Relaxed structures from a DFT study of one CH4 molecule in amorphous silicon oxycarbide with 9% C and no H (modelled as Si42C10O64)

They can include metastable forms, forms that only their symmetry keeps from distorting, and reference structures, such as a clean host or a free molecule. Many lattices were held, and may come from another functional. Learned potentials proposed many of the starting structures, and made any amorphous part.

A cell of the film with one added CH4 (11 C, 4 H, 64 O and 42 Si atoms), relaxed in r2SCAN+rVV10:
121
Lattice="11.7218 -0.2661 -0.0354 -0.2665 11.6506 -0.3247 -0.0356 -0.3248 11.7668" pbc="T T T"
H 2.514 5.46 -0.093
Si 9.354 10.248 -0.113
H 1.683 3.894 0.082
O 9.825 6.554 0.356
C 1.813 4.888 0.518
H 0.846 5.399 0.537
O 7.29 6.333 0.94
Si 1.519 8.657 0.959
Si 8.954 3.241 1.127
O 10.138 2.129 1.203
O 1.455 10.211 1.383
Si 1.71 0.15 1.55
Si 6.434 1.589 1.504
H 2.198 4.797 1.535
O 2.951 8.055 1.509
O 9.266 10.095 1.504
Si 8.812 6.282 1.625
O 7.582 2.668 1.746
O 0.26 7.959 1.701
O 6.945 0.169 2.07
O 0.367 0.847 2.109
O 2.911 0.836 2.323
Si 11.143 1.804 2.405
O 5.153 2.037 2.374
C 9.216 4.603 2.426
O 0.097 3.522 2.824
C 9.256 7.551 2.899
Si 8.691 9.423 2.877
Si 11.134 7.437 3.027
O 7.057 9.682 2.997
Si 3.329 8.035 3.09
Si 6.261 11.103 3.144
Si 4.155 1.127 3.277
O 4.637 11.341 3.254
Si 10.882 4.456 3.414
O 11.552 5.924 3.522
O 10.144 1.35 3.591
O 4.805 8.454 3.616
O 2.965 6.601 3.745
O 2.434 9.164 3.752
O 6.856 7.051 3.902
O 9.245 10.289 4.144
Si 8.487 4.003 4.176
O -0.122 8.792 4.162
O 1.123 11.225 4.28
O 7.628 2.631 4.353
Si 8.385 6.857 4.442
O 3.719 1.994 4.585
Si 1.184 9.63 4.588
O 7.019 0.16 4.85
Si 5.725 7.805 4.784
C 10.174 3.765 4.993
Si 10.451 1.98 5.064
O 0.3 1.879 5.344
O 5.339 3.936 5.348
O 2.832 4.538 5.254
Si 3.128 6.136 5.304
Si 7.591 1.5 5.537
C 8.018 5.292 5.486
O 9 7.937 5.472
Si 3.847 3.295 5.553
Si 9.4 10.917 5.638
Si 0.762 0.413 5.823
C 4.861 6.631 5.892
O 6.55 8.741 5.878
O 10.979 10.877 5.992
Si 6.099 5.195 6.086
C 9.275 1.067 6.165
O 1.456 9.469 6.162
O 2.061 6.936 6.275
Si 9.564 4.546 6.568
Si 8.035 8.589 6.586
O 6.675 2.097 6.747
O 8.605 10.076 6.804
O 1.73 0.61 7.082
O 3.532 2.887 7.09
Si 2.033 8.348 7.144
O 10.859 5.26 7.355
O 3.604 8.658 7.509
Si 4.598 7.379 7.588
O 8.232 7.48 7.77
Si 9.684 1.657 7.869
Si 7.039 3.156 7.95
C 6.26 4.878 7.926
C 8.894 3.382 7.961
O 1.343 4.088 8.029
O 11.321 1.582 8.064
Si 2.684 3.247 8.436
O 3.78 6.232 8.427
Si 0.978 1.023 8.457
Si 7.209 6.45 8.548
O 5.95 7.565 8.485
O 1.125 8.434 8.475
Si 0.146 5.02 8.607
O 0.432 11.333 8.999
O 9.078 0.766 9.094
Si 4.763 5.154 9.139
O 2.068 1.96 9.205
O 6.467 2.404 9.281
O 1.007 6.11 9.418
O 3.774 3.912 9.45
Si 9.206 4.057 9.705
O 10.841 4.193 9.731
Si 0.623 7.623 9.781
O 10.728 7.369 9.901
C 8.187 5.778 10.012
O 5.392 5.88 10.493
Si 9.46 1.004 10.677
Si 9.388 7.032 10.745
O 11.085 0.951 10.81
Si 6.863 2.501 10.839
Si 0.293 -0.112 10.874
C 8.71 2.725 11.01
O 1.367 8.127 11.127
O 8.728 8.514 11.053
O 10.88 10.052 11.16
Si 6.774 5.421 11.254
O 8.88 -0.343 11.456
O 6.339 3.878 11.509
O 1.65 0.119 11.721
O 6.182 1.266 11.655

A cell of the film with one added CH4 (11 C, 4 H, 64 O and 42 Si atoms), relaxed in r2SCAN+rVV10:
121
Lattice="11.7218 -0.2661 -0.0354 -0.2665 11.6506 -0.3247 -0.0356 -0.3248 11.7668" pbc="T T T"
Si 9.358 10.239 -0.108
H 2.717 3.699 0.33
H 3.223 5.407 0.331
O 9.821 6.543 0.363
O 7.288 6.319 0.945
C 2.879 4.58 0.955
Si 1.519 8.649 0.964
Si 8.938 3.24 1.135
O 10.101 2.105 1.218
O 1.423 10.197 1.4
Si 6.427 1.597 1.511
H 1.95 4.857 1.456
O 2.957 8.065 1.516
O 9.279 10.088 1.51
Si 1.697 0.138 1.564
Si 8.809 6.274 1.632
H 3.637 4.354 1.708
O 0.272 7.921 1.698
O 7.547 2.708 1.751
O 6.968 0.193 2.09
O 0.352 0.84 2.111
O 2.897 0.811 2.348
Si 11.126 1.794 2.409
O 5.133 2.026 2.369
C 9.215 4.598 2.437
O 0.084 3.517 2.808
C 9.261 7.544 2.903
Si 8.699 9.417 2.882
Si 11.14 7.423 3.026
O 7.065 9.683 2.991
Si 3.335 8.038 3.096
Si 6.274 11.105 3.148
Si 4.151 1.112 3.283
O 4.648 11.333 3.252
Si 10.879 4.447 3.42
O 11.554 5.913 3.534
O 10.139 1.345 3.604
O 4.816 8.445 3.615
O 2.959 6.608 3.751
O 2.454 9.175 3.765
O 6.864 7.045 3.905
Si 8.487 3.996 4.185
O -0.11 8.784 4.15
O 9.248 10.281 4.153
O 1.122 11.219 4.289
O 7.633 2.621 4.359
Si 8.392 6.85 4.448
O 3.726 1.981 4.594
Si 1.19 9.624 4.591
Si 5.731 7.797 4.786
O 7.023 0.149 4.863
C 10.177 3.76 5.001
Si 10.453 1.974 5.075
O 2.837 4.531 5.245
O 5.343 3.93 5.348
Si 3.129 6.129 5.303
O 0.301 1.872 5.35
Si 7.595 1.492 5.545
C 8.02 5.287 5.493
O 9.007 7.929 5.479
Si 3.852 3.288 5.553
Si 9.402 10.91 5.646
Si 0.763 0.406 5.832
C 4.862 6.624 5.892
O 6.556 8.732 5.879
O 10.981 10.871 6.003
Si 6.101 5.188 6.09
C 9.278 1.06 6.176
O 1.448 9.454 6.167
O 2.061 6.921 6.28
Si 9.568 4.54 6.577
Si 8.039 8.581 6.591
O 6.675 2.092 6.749
O 8.606 10.069 6.81
O 1.732 0.604 7.089
O 3.536 2.887 7.092
Si 2.03 8.333 7.146
O 10.863 5.254 7.37
O 3.601 8.65 7.508
Si 4.598 7.373 7.588
O 8.236 7.475 7.777
Si 9.688 1.651 7.88
C 6.261 4.872 7.931
Si 7.039 3.149 7.954
C 8.895 3.375 7.968
O 1.347 4.086 8.035
O 11.326 1.579 8.072
Si 2.689 3.244 8.438
O 3.782 6.227 8.429
Si 0.984 1.021 8.464
O 5.952 7.56 8.482
O 1.124 8.41 8.478
Si 0.149 5.01 8.621
Si 7.21 6.445 8.552
O 0.439 11.333 9.009
O 9.086 0.76 9.106
Si 4.766 5.152 9.143
O 2.076 1.958 9.209
O 6.467 2.388 9.28
O 3.779 3.908 9.453
O 1.009 6.091 9.451
Si 9.205 4.05 9.712
O 10.842 4.177 9.74
Si 0.627 7.61 9.792
O 10.733 7.36 9.913
C 8.189 5.772 10.016
O 5.397 5.886 10.492
Si 9.463 0.999 10.691
O 11.089 0.947 10.829
Si 6.859 2.492 10.838
Si 9.39 7.023 10.752
Si 0.297 -0.117 10.883
C 8.707 2.719 11.016
O 1.375 8.125 11.132
O 8.73 8.505 11.062
O 10.883 10.043 11.16
Si 6.774 5.415 11.256
O 8.881 -0.352 11.462
O 6.329 3.873 11.495
O 1.653 0.106 11.735
O 6.184 1.258 11.661

A cell of the film with one added CH4 (11 C, 4 H, 64 O and 42 Si atoms), relaxed in r2SCAN+rVV10:
121
Lattice="11.7218 -0.2661 -0.0354 -0.2665 11.6506 -0.3247 -0.0356 -0.3248 11.7668" pbc="T T T"
Si 9.34 10.246 -0.11
O 9.82 6.559 0.361
O 7.286 6.352 0.944
Si 1.512 8.669 0.967
Si 8.982 3.233 1.127
O 10.219 2.181 1.179
O 1.461 10.223 1.39
Si 6.459 1.565 1.521
O 2.938 8.049 1.512
O 9.244 10.093 1.506
Si 1.724 0.164 1.551
Si 8.806 6.286 1.63
O 0.252 7.972 1.71
O 7.655 2.588 1.768
O 6.922 0.119 2.061
O 0.404 0.874 2.147
O 2.951 0.845 2.289
Si 11.181 1.84 2.41
O 5.199 2.034 2.413
C 9.212 4.605 2.43
O 0.129 3.562 2.839
C 9.246 7.554 2.905
Si 8.679 9.42 2.883
Si 11.122 7.451 3.036
O 7.045 9.664 3.022
Si 3.316 8.023 3.094
Si 6.246 11.084 3.152
Si 4.168 1.125 3.282
O 4.624 11.328 3.269
Si 10.883 4.472 3.428
O 11.542 5.945 3.542
O 10.143 1.392 3.568
O 4.788 8.448 3.624
O 2.959 6.585 3.744
O 2.411 9.144 3.756
O 6.844 7.048 3.908
O 9.238 10.299 4.139
Si 8.484 4.007 4.182
O -0.145 8.812 4.168
O 1.131 11.226 4.288
O 7.62 2.641 4.367
Si 8.373 6.859 4.447
O 3.711 1.985 4.589
Si 1.173 9.631 4.596
O 7.01 0.166 4.843
Si 5.711 7.799 4.79
C 10.171 3.773 5.001
Si 10.443 1.986 5.057
O 0.29 1.876 5.336
O 2.823 4.526 5.259
Si 3.118 6.123 5.304
O 5.332 3.924 5.357
Si 7.581 1.501 5.54
C 8.011 5.295 5.492
O 8.983 7.943 5.475
Si 3.84 3.284 5.56
Si 9.392 10.918 5.635
Si 0.756 0.415 5.823
C 4.851 6.619 5.894
O 6.532 8.738 5.887
O 10.973 10.876 5.988
Si 6.091 5.187 6.088
C 9.269 1.068 6.156
O 1.444 9.462 6.17
O 2.044 6.923 6.27
Si 9.558 4.55 6.576
Si 8.019 8.592 6.591
O 6.669 2.086 6.761
O 8.59 10.081 6.8
O 1.718 0.612 7.086
O 3.522 2.876 7.097
Si 2.021 8.332 7.141
O 10.85 5.265 7.371
O 3.593 8.636 7.496
Si 4.588 7.363 7.59
O 8.218 7.485 7.777
Si 9.672 1.655 7.863
C 6.252 4.874 7.929
Si 7.031 3.154 7.958
C 8.887 3.38 7.965
O 1.337 4.095 8.028
O 11.306 1.572 8.06
H 4.205 -0.178 8.344
Si 2.67 3.243 8.439
O 3.77 6.218 8.433
Si 0.964 1.016 8.461
O 5.936 7.555 8.493
O 1.12 8.413 8.477
Si 0.14 5.018 8.618
Si 7.2 6.446 8.553
O 0.427 11.321 8.999
O 9.054 0.762 9.084
Si 4.754 5.141 9.143
C 4.104 11.289 9.083
O 2.037 1.968 9.211
H 5.094 10.85 9.227
O 6.456 2.424 9.302
H 3.343 10.596 9.448
O 3.761 3.901 9.458
O 0.998 6.097 9.453
Si 9.201 4.05 9.709
O 10.837 4.18 9.737
Si 0.615 7.617 9.791
O 10.72 7.369 9.902
H 4.3 0.574 9.962
C 8.181 5.774 10.016
O 5.389 5.856 10.499
Si 9.447 0.998 10.664
Si 9.38 7.031 10.747
O 11.069 0.938 10.787
Si 0.282 -0.118 10.873
Si 6.864 2.506 10.859
C 8.709 2.718 11.013
O 1.354 8.136 11.135
O 8.718 8.514 11.051
O 10.87 10.051 11.171
Si 6.774 5.419 11.267
O 8.869 -0.34 11.46
O 6.358 3.876 11.557
O 1.634 0.125 11.723
O 6.185 1.274 11.677

A cell of the film with one added CH4 (11 C, 4 H, 64 O and 42 Si atoms), relaxed in r2SCAN+rVV10:
121
Lattice="11.7218 -0.2661 -0.0354 -0.2665 11.6506 -0.3247 -0.0356 -0.3248 11.7668" pbc="T T T"
H 2.615 5.627 -0.08
Si 9.478 10.337 -0.096
H 2.084 3.961 0.255
H 0.923 5.307 0.378
O 9.95 6.643 0.372
C 1.963 5.01 0.54
O 7.416 6.431 0.957
Si 1.642 8.747 0.975
Si 9.095 3.326 1.139
O 10.31 2.248 1.203
O 1.573 10.302 1.396
Si 6.573 1.662 1.519
O 3.076 8.148 1.525
O 9.388 10.185 1.52
Si 1.841 0.242 1.565
H 2.224 5.136 1.592
Si 8.937 6.372 1.642
O 0.388 8.044 1.721
O 7.746 2.712 1.766
O 7.059 0.229 2.075
O 0.511 0.948 2.141
O 3.056 0.921 2.323
Si 11.288 1.909 2.423
O 5.3 2.121 2.396
C 9.34 4.692 2.441
O 0.239 3.626 2.855
C 9.382 7.641 2.917
Si 8.817 9.511 2.895
Si 11.259 7.528 3.046
O 7.183 9.762 3.023
Si 3.451 8.129 3.106
Si 6.384 11.183 3.16
Si 4.289 1.215 3.29
O 4.761 11.426 3.275
Si 11.007 4.55 3.437
O 10.265 1.458 3.591
O -0.048 6.285 3.586
O 4.928 8.543 3.633
O 3.08 6.698 3.765
O 2.56 9.265 3.762
O 6.978 7.14 3.92
Si 8.609 4.094 4.191
O 0.004 8.883 4.18
O 9.373 10.382 4.158
O 1.243 11.317 4.295
O 7.747 2.726 4.372
Si 8.507 6.948 4.459
O 3.844 2.086 4.593
Si 1.31 9.723 4.603
Si 5.847 7.894 4.802
O 7.146 0.252 4.858
C 10.294 3.856 5.01
Si 10.569 2.071 5.072
O 2.954 4.629 5.266
Si 3.248 6.227 5.322
O 0.417 1.967 5.353
O 5.461 4.026 5.362
C 8.14 5.384 5.501
O 9.12 8.029 5.489
Si 7.712 1.59 5.551
Si 3.969 3.385 5.564
Si 9.522 11.007 5.653
Si 0.882 0.504 5.837
C 4.981 6.721 5.909
O 6.669 8.831 5.896
O 11.101 10.966 6.011
Si 6.221 5.285 6.1
C 9.398 1.157 6.175
O 1.587 9.561 6.176
O 2.181 7.024 6.297
Si 9.685 4.637 6.584
Si 8.154 8.68 6.603
O 6.798 2.183 6.765
O 8.724 10.168 6.817
O 1.851 0.701 7.095
O 3.652 2.974 7.1
Si 2.154 8.438 7.162
O 10.982 5.351 7.369
O 3.724 8.743 7.534
Si 4.719 7.465 7.609
O 8.352 7.573 7.789
Si 9.807 1.746 7.88
C 6.384 4.967 7.94
Si 7.162 3.245 7.965
C 9.018 3.471 7.976
O 1.467 4.178 8.043
O 11.443 1.668 8.077
Si 2.807 3.332 8.447
O 3.903 6.315 8.446
Si 1.101 1.11 8.471
O 6.071 7.649 8.507
O 1.241 8.528 8.489
Si 0.271 5.11 8.619
Si 7.332 6.538 8.565
O 9.196 0.854 9.103
O 2.191 2.047 9.218
Si 4.888 5.236 9.153
O 0.829 -0.233 9.337
O 6.588 2.505 9.303
O 1.131 6.203 9.428
O 3.899 3.993 9.462
Si 9.332 4.145 9.72
O 10.967 4.284 9.744
Si 0.744 7.714 9.795
O 10.85 7.457 9.917
C 8.311 5.865 10.029
O 5.518 5.953 10.511
Si 9.585 1.091 10.684
O 11.209 1.035 10.812
Si 9.511 7.12 10.761
Si 0.418 -0.025 10.886
Si 6.992 2.591 10.859
C 8.839 2.811 11.023
O 1.488 8.215 11.143
O 8.852 8.604 11.07
O 11.005 10.141 11.177
Si 6.902 5.507 11.276
O 9.006 -0.25 11.474
O 6.479 3.963 11.549
O 1.772 0.212 11.737
O 6.311 1.355 11.672

A cell of the film with one added CH4 (11 C, 4 H, 64 O and 42 Si atoms), relaxed in r2SCAN+rVV10:
121
Lattice="11.7218 -0.2661 -0.0354 -0.2665 11.6506 -0.3247 -0.0356 -0.3248 11.7668" pbc="T T T"
Si 9.359 10.124 -0.053
O 1.695 0.313 0.013
O 6.231 1.471 -0.046
O 9.833 6.436 0.419
H 4.335 10.234 0.421
O 7.299 6.214 1.003
Si 1.526 8.538 1.027
Si 8.97 3.12 1.187
O 10.163 2.018 1.258
O 1.466 10.09 1.454
Si 1.728 0.029 1.61
Si 6.452 1.466 1.569
O 2.947 7.913 1.579
O 9.269 9.972 1.564
Si 8.821 6.162 1.688
O 7.603 2.542 1.81
O 0.265 7.839 1.766
O 6.965 0.048 2.137
O 0.391 0.737 2.174
O 2.933 0.714 2.378
O 5.174 1.915 2.444
Si 11.167 1.695 2.463
C 9.228 4.483 2.489
O 0.12 3.419 2.873
Si 8.697 9.3 2.939
C 9.262 7.431 2.963
Si 11.139 7.321 3.093
O 7.063 9.556 3.061
Si 3.332 7.903 3.158
Si 6.273 10.98 3.206
Si 4.17 1.004 3.34
O 4.648 11.216 3.315
Si 10.895 4.34 3.477
O 10.162 1.244 3.645
O 11.558 5.811 3.594
O 4.809 8.325 3.679
O 2.97 6.471 3.818
O 2.439 9.035 3.818
O 6.862 6.927 3.968
Si 8.5 3.883 4.239
O -0.119 8.677 4.227
O 9.252 10.171 4.203
O 1.138 11.102 4.345
O 7.641 2.512 4.416
Si 8.392 6.736 4.506
O 3.733 1.869 4.65
Si 1.192 9.507 4.654
Si 5.73 7.681 4.849
O 7.029 0.039 4.912
Si 10.463 1.861 5.123
C 10.188 3.647 5.055
O 2.841 4.411 5.328
O 0.311 1.757 5.404
O 5.35 3.813 5.412
Si 3.136 6.008 5.375
O 9.005 7.818 5.535
Si 7.602 1.379 5.598
Si 3.86 3.169 5.62
C 8.03 5.171 5.55
Si 9.409 10.796 5.697
Si 0.772 0.291 5.884
O 6.554 8.62 5.942
C 4.869 6.508 5.959
O 10.989 10.755 6.051
C 9.287 0.947 6.223
Si 6.109 5.072 6.151
O 1.463 9.343 6.229
O 2.069 6.809 6.346
Si 9.577 4.426 6.632
Si 8.04 8.469 6.649
O 6.686 1.975 6.809
O 8.611 9.958 6.863
O 1.739 0.487 7.144
O 3.549 2.761 7.159
Si 2.041 8.222 7.21
O 10.872 5.138 7.424
O 3.612 8.536 7.574
Si 4.607 7.257 7.656
O 8.239 7.361 7.833
Si 9.694 1.535 7.929
Si 7.049 3.033 8.012
C 8.905 3.26 8.023
C 6.269 4.755 7.992
O 11.331 1.457 8.126
O 1.357 3.967 8.095
Si 0.988 0.899 8.52
Si 2.696 3.122 8.502
O 3.789 6.11 8.495
O 1.136 8.303 8.543
Si 7.219 6.328 8.611
O 5.96 7.442 8.552
Si 0.159 4.895 8.676
O 0.445 11.206 9.06
O 9.084 0.644 9.153
Si 4.771 5.032 9.206
O 2.078 1.835 9.268
O 6.478 2.281 9.344
O 3.78 3.791 9.521
O 1.017 5.979 9.502
Si 9.217 3.933 9.767
O 10.853 4.064 9.796
Si 0.632 7.497 9.85
O 10.737 7.245 9.962
C 8.197 5.655 10.074
H 3.838 9.91 10.462
O 5.403 5.758 10.559
Si 9.469 0.881 10.736
Si 9.396 6.91 10.806
Si 0.302 -0.24 10.934
O 11.093 0.822 10.868
Si 6.875 2.379 10.902
H 5.551 10.046 10.927
C 8.721 2.601 11.071
O 8.734 8.392 11.11
O 1.371 8.007 11.196
H 4.679 8.501 11.169
C 4.594 9.59 11.183
O 10.887 9.927 11.223
Si 6.786 5.299 11.318
O 8.886 -0.464 11.517
O 6.353 3.756 11.573
